Relaxed structures: amorphous Sn57Zn20Ga14Al9 oxide

A learned potential made each cell by melting and quenching, and DFT then relaxed it at 0 K.

A cell of the glass, with its volume free (Al3Ga5O62Sn21Zn8), relaxed in r2SCAN+rVV10:
99
Lattice="10.808 0 0 0 10.808 0 0 0 10.808" pbc="T T T"
Ga 7.645 8.449 0.091
O 3.882 0.599 0.284
O 9.176 9.345 0.437
O 3.635 8.424 0.542
O 1.509 2.486 0.796
O 0.166 4.796 0.815
O 6.726 4.054 1.09
O 0.936 8.187 1.157
Zn 1.303 0.592 1.429
Zn 1.908 5.388 1.547
Sn 4.938 7.234 1.527
O 9.602 1.635 1.617
O 4.223 2.778 1.607
O 6.58 8.407 1.606
Sn 7.947 5.507 1.787
O 3.733 5.639 1.885
Zn 2.513 8.922 2.134
Ga 4.345 0.949 2.224
Sn 10.705 3.315 2.175
Sn 10.074 8.701 2.226
O 6 0.397 2.467
Sn 5.036 4.29 2.643
O 9.032 6.943 2.608
O 2.771 0 2.667
O 6.194 5.983 2.695
O 0.297 10.331 2.767
O 9.005 4.17 2.946
O 4.116 8.264 3.018
Ga 6.719 9.681 3.022
O 8.571 9.804 3.136
O 1.456 4.44 3.339
Sn 9.7 0.595 3.725
O 0.246 2.12 3.724
O 6.234 3.169 3.78
O 0.273 7.77 3.773
O 3.818 1.783 4.122
Zn 2.034 2.613 4.133
O 6.145 8.845 4.529
O 8.09 1.494 4.629
Sn 9.64 6.627 4.63
Zn 2.883 0.151 4.676
O 4.155 4.497 4.66
Al 4.455 7.997 4.726
O 2.935 6.879 4.795
Sn 7.997 3.503 4.878
O 8.123 5.463 5.112
Zn 1.527 8.208 5.099
Ga 4.952 2.811 5.205
Sn 2.192 5.159 5.354
O 3.486 9.318 5.438
O 10.159 0.07 5.609
O 8.952 8.105 5.666
O 0.294 5.94 5.869
O 1.883 3.269 5.973
Zn 5.436 5.394 6.067
O 5.358 7.202 6.06
O 6.41 3.752 6.24
Sn 7.11 8.231 6.257
O 9.188 2.908 6.493
O 2.368 0.552 6.573
Sn 8.713 0.881 6.65
O 7.213 10.145 6.836
O 4.338 2.565 6.972
O 1.385 8.401 6.974
Al 2.615 2.188 7.175
O 2.427 5.66 7.389
Sn 2.986 9.578 7.381
O 6.965 1.789 7.701
Sn 0.602 6.683 7.845
Al 5.79 3.186 7.896
O 7.452 7.284 8.018
O 5.129 5.087 8.119
Zn 9.163 3.706 8.204
O 4.113 8.122 8.443
O 4.699 10.744 8.353
O 8.91 0.161 8.624
O 10.668 4.917 8.562
Sn 6.753 0.086 8.679
O 2.142 2.423 8.879
O 10.214 7.937 8.891
Sn 3.536 6.201 9.02
O 7.39 4.059 9.058
Sn 6.698 5.964 9.187
O 2.307 9.869 9.265
O 5.2 2.763 9.601
O 1.753 6.972 9.593
O 9.938 2.645 9.747
Sn 0.81 3.763 9.895
O 6.364 9.349 9.908
Sn 0.746 8.812 10.031
Sn 4.24 9.667 9.991
O 2.741 4.539 10.27
O 5.142 6.394 10.407
Sn 9.43 0.811 10.516
O 7.387 1.157 10.504
Sn 3.426 2.52 10.523
Ga 6.821 2.883 10.524
O 0.413 10.757 10.625
O 7.88 6.542 10.802

A cell of the glass, with its volume free (Al3Ga5O61Sn21Zn7), relaxed in r2SCAN+rVV10:
97
Lattice="10.6052 0 0 0 10.6052 0 0 0 10.6052" pbc="T T T"
O 3.637 8.846 0.003
O 0.568 9.136 0.12
Sn 7.943 10.25 0.116
Al 2.833 2.259 0.151
Sn 9.787 7.491 0.231
O 3.731 5.897 0.482
O 6.158 9.385 0.546
Sn 5.092 7.513 0.862
O 8.44 6.119 0.969
Sn 4.524 10.42 1.141
O 7.264 1.262 1.222
O 0.704 6.641 1.299
O 0.004 3.218 1.427
O 5.884 3.608 1.364
O 2.696 0.747 1.486
O 8.897 9.008 1.525
O 2.985 3.281 1.656
Zn 1.331 9.941 1.752
Sn 4.27 4.797 2.197
O 5.723 6.208 2.282
O 4.637 8.759 2.419
Ga 6.984 2.649 2.509
Zn 7.602 5.901 2.686
O 5.031 0.934 2.782
O 0.032 0.271 2.926
Al 10.051 3.849 2.923
Ga 3.468 2.016 2.952
O 2.024 8.665 3.055
O 8.238 3.983 3.151
O 3.115 6.273 3.165
Sn 1.159 6.861 3.18
Sn 9.185 9.566 3.418
O 4.666 3.415 3.658
O 0.008 5.335 3.716
O 7.207 9.464 3.757
O 7.383 1.728 4.09
Sn 3.717 8.124 4.093
O 10.248 8.025 4.208
O 10.134 2.76 4.377
Sn 5.988 0.318 4.506
O 2.473 1.685 4.455
O 7.624 6.579 4.486
Sn 0.541 1.093 4.76
O 4.297 9.847 5.018
Zn 9.46 6.285 5.071
O 2.881 4.566 5.193
O 9.55 10.448 5.241
Sn 8.323 3.125 5.33
O 5.1 7.244 5.275
Zn 6.849 8.383 5.366
O 1.637 10.063 5.431
O 6.467 3.961 5.545
O 2.186 7.491 5.549
O 5.007 1.549 5.742
Sn 4.449 3.48 5.716
Sn 6.444 5.866 6.042
Sn 3.143 0.681 6.226
O 8.885 4.799 6.308
O 6.926 10.22 6.315
Sn 0.549 8.705 6.375
Sn 2.785 5.899 6.602
O 10.241 7.027 6.733
Ga 8.603 0.277 6.819
O 1.038 1.477 6.801
O 8.521 2.048 6.937
O 4.737 5.141 7.039
O 7.301 7.355 6.979
O 3.364 2.565 7.225
O 1.222 4.829 7.298
O 9.882 9.86 7.701
O 3.916 10.477 7.866
Sn 9.95 5.385 7.987
Zn 5.86 10.453 7.95
Sn 1.572 2.976 8.088
O 1.676 9.098 8.105
O 3.158 6.684 8.444
O 5.615 8.572 8.472
Sn 3.613 8.632 8.62
O 8.217 5.953 8.821
Al 7.112 7.528 8.751
O 10.375 3.511 8.915
O 7.007 0.744 9.195
Zn 4.335 5.05 9.245
Sn 0.505 10.412 9.214
O 5.962 4.058 9.278
O 0.247 6.41 9.47
O 1.662 1.431 9.58
O 8.372 8.538 9.625
O 2.643 3.814 9.686
O 6.14 6.616 10.018
O 9.611 0.82 10.194
Sn 6.336 2.378 10.246
Ga 7.382 5.123 10.256
Zn 1.814 5.727 10.448
O 4.5 1.486 10.478
Ga 9.786 2.706 10.505
O 8.101 3.411 10.517

A cell of the glass, with its volume free (Al4Ga6O64Sn21Zn7), relaxed in r2SCAN+rVV10:
102
Lattice="10.7687 0 0 0 10.7687 0 0 0 10.7687" pbc="T T T"
Sn 5.119 10.173 0.007
O 8.447 1.733 0.247
O 9.823 9.14 0.16
O 5.257 5.756 0.434
Sn 1.922 3.392 0.619
Zn 7.148 6.177 0.725
O 5.969 2.476 0.907
O 6.859 9.999 0.94
O 4.427 8.508 1.173
O 1.465 9.941 1.314
Sn 3.565 6.565 1.407
O 0.24 2.943 1.594
O 4.273 0.296 1.651
Sn 7.749 3.087 1.691
O 2.089 5.149 1.743
O 8.311 4.946 1.898
Sn 10.54 8.942 1.956
O 7.518 7.395 2.239
O 3.156 3.055 2.309
Sn 4.774 2.031 2.504
O 10.439 7.001 2.471
Sn 3.281 9.521 2.594
O 2.404 7.74 2.692
O 8.915 9.919 2.671
Sn 6.894 9.224 2.794
O 4.339 5.554 3.004
O 8.869 2.22 3.052
O 6.243 3.237 3.416
Al 2.788 4.499 3.428
Sn 8.742 6.158 3.41
Sn 10.661 3.035 3.512
O 6.909 0.447 3.648
O 4.994 9.079 3.715
O 0.386 9.155 3.833
Ga 0.957 7.313 3.95
Sn 8.884 0.477 4.211
O 0.037 1.064 4.191
O 2.683 10.482 4.22
O 1.757 5.688 4.344
O 4.444 1.533 4.416
O 1.633 3.175 4.48
O 9.803 4.587 4.488
Sn 5.569 4.997 4.534
O 7.284 8.683 4.716
Al 1.03 10.492 4.727
O 7.3 5.784 4.76
O 9.682 7.117 4.948
O 3.763 4.332 5.073
Sn 6.245 1.676 5.174
O 8.176 1.891 5.588
O 4.715 6.76 5.642
O 1.691 7.816 5.648
Sn 5.424 8.68 5.679
Zn 3.545 0.387 5.903
O 9.297 10.176 5.926
Sn 2.814 6.111 6.016
Ga 8.643 8.422 5.988
O 5.938 3.384 6.231
Ga 9.899 5.761 6.262
O 5.725 10.758 6.347
Sn 1.563 3.22 6.49
O 1.282 10.447 6.461
O 10.636 2.286 6.871
Ga 8.876 2.973 6.911
O 0.771 5.13 6.935
O 3.115 1.975 6.971
O 6.888 8.261 7.093
Al 1.798 8.847 7.075
O 3.694 9.066 7.058
Ga 4.419 3.299 7.268
O 9.571 7.469 7.317
O 3.005 4.534 7.448
O 8.797 4.742 7.368
Zn 10.331 0.28 7.483
O 2.36 7.039 7.867
Zn 6.831 10.278 7.986
O 8.335 2.085 8.413
O 5.023 6.332 8.576
Ga 6.616 7.321 8.653
O 0.933 9.095 8.702
O 8.566 9.826 8.765
O 5.308 3.51 8.919
Sn 3.755 8.039 8.986
Sn 1.542 5.546 9.093
Sn 9.814 8.211 9.154
Zn 9.023 5.167 9.331
O 5.981 0.651 9.4
O 10.73 0.745 9.361
O 5.619 8.758 9.36
O 10.582 6.392 9.627
Sn 6.844 2.431 9.698
Al 4.732 4.977 9.732
O 7.998 6.929 9.745
O 3.349 9.92 9.743
O 0.559 3.838 9.758
Zn 9.975 2.429 9.882
O 3.06 4.505 10.04
Sn 1.554 10.718 10.186
O 7.688 4.159 10.359
O 2.673 7.042 10.371
O 2.464 1.648 10.617
Zn 8.466 10.561 10.65

A cell of the glass, with its volume free (Al3Ga5O64Sn22Zn8), relaxed in r2SCAN+rVV10:
102
Lattice="10.7219 0 0 0 10.7219 0 0 0 10.7219" pbc="T T T"
Zn 5.381 7.82 0.023
O 4.439 6.166 0.055
O 5.15 9.813 0.211
O 9.121 3.023 0.274
O 10.091 9.377 0.256
Ga 2.659 2.479 0.567
O 1.66 6.013 0.638
Sn 0.379 7.603 0.59
O 4.196 3.564 0.705
O 7.322 8.078 0.784
O 0.838 2.256 0.862
O 6.665 3.336 0.865
Sn 3.241 9.743 1.215
Sn 10.536 0.498 1.292
Sn 8.244 4.579 1.309
O 9.536 6.168 1.299
Sn 6.911 10.188 1.405
Zn 3.262 6.121 1.772
Al 5.277 2.702 1.876
O 3.909 7.965 2.029
O 5.989 1.119 2.132
O 8.756 0.036 2.239
O 1.461 10.402 2.151
O 6.852 5.613 2.396
O 3.181 2.31 2.466
Ga 7.101 7.464 2.702
O 0.46 7.766 2.653
O 6.361 9.15 2.985
O 9.189 4.157 3.082
O 3.733 10.278 3.122
O 10.676 1.411 3.243
Sn 10.216 6.085 3.182
O 5.569 3.448 3.491
O 3.897 5.297 3.464
Sn 2.257 0.897 3.685
Al 5.771 5.269 3.804
O 8.625 7.113 3.929
Sn 4.391 8.516 3.987
Ga 9.185 0.28 4.09
O 0.764 4.979 4.135
O 5.751 7.046 4.111
Zn 5.989 1.401 4.232
Sn 3.517 3.5 4.254
Zn 0.949 8.785 4.321
Sn 10.483 3.196 4.387
O 2.56 7.86 4.746
O 7.467 0.245 4.825
O 4.083 1.572 4.751
O 1.721 2.652 4.775
O 10.209 9.781 5.062
O 9.654 1.668 5.521
O 6.697 5.256 5.542
O 1.882 10.713 5.473
O 4.763 9.56 5.673
Sn 8.076 6.882 5.843
O 9.424 4.294 5.917
O 6.7 2.432 6.009
Zn 3.718 0.337 6.243
O 3.975 3.958 6.157
Zn 2.467 6.814 6.349
O 7.249 8.524 6.311
O 10.211 7.106 6.389
Sn 0.21 0.4 6.608
Sn 7.595 0.812 6.758
O 1.64 4.831 6.81
O 4.421 6.99 6.775
Sn 7.624 3.94 6.912
Ga 4.876 5.284 7.091
Sn 10.52 5.291 7.319
Sn 5.545 8.65 7.319
Sn 2.624 3.225 7.647
O 9.198 0.151 7.691
O 0.832 2.078 7.663
O 8.355 5.889 7.651
O 3.612 1.475 7.791
O 6.192 10.63 7.889
Ga 10.511 8.067 8.019
O 0.7 9.673 7.969
O 1.65 7.119 8.147
O 8.184 2.464 8.217
O 6.157 4.509 8.157
O 3.991 9.49 8.396
O 3.756 4.782 8.62
O 8.755 8.688 8.629
Zn 2.279 8.902 8.787
O 6.187 7.586 8.935
O 10.149 4.379 8.973
Sn 4.662 0.481 9.242
Al 9.234 10.182 9.451
O 5.638 2.186 9.609
O 2.058 3.299 9.634
Zn 2.499 5.925 9.624
O 10.184 6.939 9.57
Sn 8.051 7.061 9.558
Sn 0.121 2.707 9.657
O 10.178 0.871 9.992
Sn 5.341 4.522 10.043
Sn 7.569 2.15 10.09
O 7.719 0.164 10.346
O 7.346 5.372 10.347
O 3.206 0.74 10.711
O 2.07 8.68 10.691

A cell of the glass, with its volume free (Al3Ga5O61Sn21Zn7), relaxed in r2SCAN+rVV10:
97
Lattice="10.6999 0 0 0 10.6999 0 0 0 10.6999" pbc="T T T"
O 5.78 10.483 0.028
O 3.451 6.442 0.251
O 1.235 5.096 0.406
O 8.906 5.247 0.499
Sn 5.478 6.622 0.511
O 9.107 2.362 0.592
Sn 2.327 3.233 0.563
O 3.56 1.688 0.797
O 3.287 9.147 0.914
O 0.41 10.471 1.031
O 7.042 7.728 1.144
O 0.72 7.835 1.116
Sn 5.428 1.963 1.261
Sn 7.128 9.761 1.486
Sn 10.266 4.416 1.609
O 0.779 2.78 1.719
O 6.132 3.767 1.682
Sn 2.152 6.436 1.817
O 6.999 1.014 2.107
O 3.117 4.446 2.188
Ga 10.379 8.961 2.157
Ga 8.614 1.918 2.358
O 5.338 6.308 2.538
Zn 1.038 0.973 2.663
O 8.595 9.107 2.741
O 8.914 3.647 2.947
O 0.73 5.512 2.924
Zn 3.731 9.198 2.852
O 5.734 9.16 2.917
O 9.83 0.902 3.232
O 2.656 0.032 3.312
Sn 4.984 4.396 3.301
Sn 6.911 7.471 3.345
O 4.713 2.336 3.386
O 2.765 7.554 3.366
O 8.469 6.314 3.548
Ga 1.834 4.273 3.913
O 0.277 9.143 3.855
O 1.637 2.425 4.109
Sn 3.332 1.425 4.52
Sn 8.313 4.644 4.653
O 3.506 4.681 4.705
O 6.324 4.801 4.717
Sn 9.474 10.222 4.75
O 7.6 0.136 4.942
O 0.182 4.248 4.945
Zn 1.595 8.088 4.852
O 6.874 8.102 5.325
Ga 10.568 2.386 5.427
O 4.52 0.203 5.571
O 8.674 2.925 5.62
O 10.527 0.667 5.907
Sn 6.283 10.041 6.116
O 9.595 8.787 6.206
O 8.953 5.711 6.315
O 0.964 6.934 6.327
O 2.37 1.437 6.374
Zn 4.06 4.904 6.54
O 1.875 9.296 6.527
Sn 0.273 5.122 6.733
Sn 8.163 7.542 6.884
O 2.253 4.402 7.094
O 4.767 9.034 7.158
O 0.076 3.027 7.276
Sn 3.285 10.49 7.255
O 5.483 3.915 7.541
Zn 8.767 2.838 7.57
Sn 0.374 8.47 7.628
O 6.191 0.903 7.655
O 6.517 6.619 7.657
O 7.342 9.299 7.773
O 3.855 6.336 7.945
Sn 1.964 2.652 8.04
Al 5.067 7.574 8.062
O 3.666 1.55 8.44
Al 6.572 5.012 8.373
Ga 5.288 2.354 8.463
O 9.434 7.466 8.459
O 8.886 1.248 8.66
O 8.147 4.311 8.674
O 0.431 5.269 8.705
Sn 7.301 0.13 9.123
O 1.574 7.678 9.15
O 0.284 9.993 9.113
Sn 2.34 5.796 9.196
O 3.103 9.907 9.205
O 3.053 3.902 9.514
Zn 9.453 5.827 9.481
O 1.108 2.048 9.809
O 5.218 8.066 9.751
O 6.311 2.234 10.049
O 6.103 5.217 10.05
Sn 10.141 0.922 10.201
Al 4.383 9.514 10.311
Sn 1.58 9.206 10.484
Zn 7.57 3.824 10.696
O 8.452 10.26 10.685

A cell of the glass, with its volume free (Al3Ga5O62Sn21Zn8), relaxed in r2SCAN+rVV10:
99
Lattice="10.7768 0 0 0 10.7768 0 0 0 10.7768" pbc="T T T"
O 10.484 3.927 0.206
Sn 1.285 9.774 0.232
O 10.44 0.151 0.345
O 5.427 2.532 0.266
O 0.702 7.845 0.388
Sn 9.359 7.587 0.532
O 4.39 5.611 0.842
Sn 2.374 6.568 0.801
O 5.657 8.9 0.757
Sn 1.429 3.443 1.106
Sn 8.773 4.213 1.375
Sn 8.817 0.195 1.654
O 3.262 2.811 1.74
Sn 5.053 3.834 1.787
O 9.396 6.136 1.848
O 8.86 2.234 1.927
O 9.089 8.971 2.026
O 1.442 5.265 2.084
O 2.018 10.153 2.134
O 6.931 4.435 2.257
O 2.91 7.589 2.434
O 6.991 0.06 2.459
Zn 5.596 9.345 2.568
O 0.8 2.281 2.658
Zn 2.4 1.157 2.848
O 0.466 7.962 3.146
O 5.472 7.384 3.21
O 9.735 4.282 3.4
O 5.429 2.494 3.459
O 4.263 4.764 3.519
Sn 0.114 5.962 3.468
Al 2.003 8.897 3.463
O 9.643 0.242 3.563
Sn 9.86 2.289 3.773
Sn 3.71 6.635 4.061
O 5.076 10.394 4.115
Sn 6.595 0.966 4.17
Sn 9.926 9.081 4.187
Zn 6.935 3.97 4.26
Ga 6.77 7.271 4.417
O 2.948 1.53 4.624
O 7.972 2.375 4.594
O 1.795 6.033 4.638
O 7.988 8.65 4.578
O 3.314 8.568 4.678
Sn 3.972 3.214 4.808
O 1.028 9.723 4.864
O 9.919 6.767 5.036
O 7.255 5.666 5.082
Al 4.58 9.454 5.511
O 10.514 2.433 5.647
O 5.883 8.208 5.943
O 7.028 0.145 5.969
Zn 1.624 2.021 5.998
O 5.545 3.33 5.974
O 3.975 6.107 6.048
O 2.518 3.755 6.063
Ga 8.769 5.938 6.143
Ga 2.185 5.54 6.415
O 9.754 9.406 6.367
Sn 7.753 9.035 6.611
Sn 0.961 9.651 6.949
O 4.592 10.362 7.027
Ga 9.681 2.881 7.228
Zn 5.346 6.692 7.244
O 1.607 0.702 7.351
O 8.791 4.532 7.371
O 7.985 7.107 7.405
O 2.567 8.605 7.434
Ga 6.126 0.579 7.637
Al 5.497 3.463 7.725
O 1.057 6.159 7.664
O 0.467 3.455 8.104
O 6.731 2.248 8.153
O 5.996 5.107 8.259
O 7.486 10.114 8.275
O 9.674 1.447 8.392
O 4.043 2.78 8.424
Sn 3.861 9.338 8.733
Zn 0.911 1.701 8.845
O 5.38 7.973 8.778
O 0.318 9.65 8.944
Sn 7.827 5.581 9.003
Sn 0.432 5.074 9.196
Sn 9.312 10.535 9.306
O 5.193 0.179 9.398
O 9.656 6.255 9.657
Sn 3.879 1.698 10.042
O 2.843 10.526 10.039
Zn 7.143 2.29 10.073
O 8.547 8.868 10.099
O 7.936 4.009 10.293
O 2.055 5 10.347
O 3.347 7.82 10.339
Zn 6.684 9.827 10.252
O 1.918 2.079 10.42
O 7.906 0.597 10.611
O 7.218 6.615 10.631
Sn 5.305 7.156 10.7
